Relaxed structures: Ir2Ni4Al2C

Superlattices of Ir2Ni4Al2C and Ru2Ni4Al2C were built with (001) interfaces. Each has n planes of Ir and then n of Ru, and n was varied. Indices refer to the conventional cell of the ordered crystal (P4/mmm). Each stands free: its atoms and lattice relaxed, so the two kinds of layer share one in-plane lattice. The two pure crystals are given unstrained, in the same structure.

Ir2Ni4Al2C (P4/mmm), unstable to distortion according to a learned potential, relaxed in SCAN+rVV10 (VASP):
{"group": "P4/mmm", "cell": {"a": 3.71, "c": 7.436}, "sites": [["Al", "2h", 0.5, 0.5, 0.2721], ["C", "1a", 0, 0, 0], ["Ir", "2g", 0, 0, 0.2621], ["Ni", "2e", 0, 0.5, 0.5], ["Ni", "2f", 0, 0.5, 0]]}

Ir2Ni4Al2C (P4/mmm), unstable to distortion according to a learned potential, relaxed in LDA (SIESTA):
{"group": "P4/mmm", "cell": {"a": 3.708, "c": 7.434}, "sites": [["Al", "2h", 0.5, 0.5, 0.2715], ["C", "1a", 0, 0, 0], ["Ir", "2g", 0, 0, 0.2619], ["Ni", "2e", 0, 0.5, 0.5], ["Ni", "2f", 0, 0.5, 0]]}

RuIrNi4Al2C (P4mm), 1 + 1 superlattice, unstable to distortion according to a learned potential, relaxed in PBEsol (VASP):
{"group": "P4mm", "cell": {"a": 3.736, "c": 7.423}, "sites": [["Al", "1b", 0.5, 0.5, 0.2686], ["Al", "1b", 0.5, 0.5, 0.7285], ["C", "1a", 0, 0, 0.0066], ["Ir", "1a", 0, 0, 0.7393], ["Ni", "2c", 0, 0.5, 0.4988], ["Ni", "2c", 0, 0.5, 0.9983], ["Ru", "1a", 0, 0, 0.2627]]}

RuIrNi4Al2C (P4mm), 1 + 1 superlattice, unstable to distortion according to a learned potential, relaxed in SCAN+rVV10 (VASP):
{"group": "P4mm", "cell": {"a": 3.725, "c": 7.371}, "sites": [["Al", "1b", 0.5, 0.5, 0.2711], ["Al", "1b", 0.5, 0.5, 0.73], ["C", "1a", 0, 0, 0.0063], ["Ir", "1a", 0, 0, 0.7381], ["Ni", "2c", 0, 0.5, 0.5009], ["Ni", "2c", 0, 0.5, 0.9944], ["Ru", "1a", 0, 0, 0.2638]]}

RuIrNi4Al2C (P4mm), 1 + 1 superlattice, unstable to distortion according to a learned potential, relaxed in LDA (SIESTA):
{"group": "P4mm", "cell": {"a": 3.715, "c": 7.356}, "sites": [["Al", "1b", 0.5, 0.5, 0.2671], ["Al", "1b", 0.5, 0.5, 0.7297], ["C", "1a", 0, 0, 0.006], ["Ir", "1a", 0, 0, 0.7382], ["Ni", "2c", 0, 0.5, 0.4987], ["Ni", "2c", 0, 0.5, 0.9985], ["Ru", "1a", 0, 0, 0.2647]]}

RuIrNi4Al2C (P4/mmm), 2 + 2 superlattice, relaxed in PBEsol (VASP):
{"group": "P4/mmm", "cell": {"a": 3.73, "c": 14.907}, "sites": [["Al", "2h", 0.5, 0.5, 0.1151], ["Al", "2h", 0.5, 0.5, 0.3851], ["C", "2g", 0, 0, 0.247], ["Ir", "2g", 0, 0, 0.38], ["Ni", "2e", 0, 0.5, 0.5], ["Ni", "2f", 0, 0.5, 0], ["Ni", "4i", 0, 0.5, 0.2503], ["Ru", "2g", 0, 0, 0.1192]]}

Ru2Ni4Al2C (P4/mmm), unstable to distortion according to a learned potential, relaxed in PBEsol (VASP):
{"group": "P4/mmm", "cell": {"a": 3.738, "c": 7.365}, "sites": [["Al", "2h", 0.5, 0.5, 0.267], ["C", "1a", 0, 0, 0], ["Ni", "2e", 0, 0.5, 0.5], ["Ni", "2f", 0, 0.5, 0], ["Ru", "2g", 0, 0, 0.2619]]}

Ru2Ni4Al2C (P4/mmm), unstable to distortion according to a learned potential, relaxed in SCAN+rVV10 (VASP):
{"group": "P4/mmm", "cell": {"a": 3.729, "c": 7.343}, "sites": [["Al", "2h", 0.5, 0.5, 0.2685], ["C", "1a", 0, 0, 0], ["Ni", "2e", 0, 0.5, 0.5], ["Ni", "2f", 0, 0.5, 0], ["Ru", "2g", 0, 0, 0.2627]]}
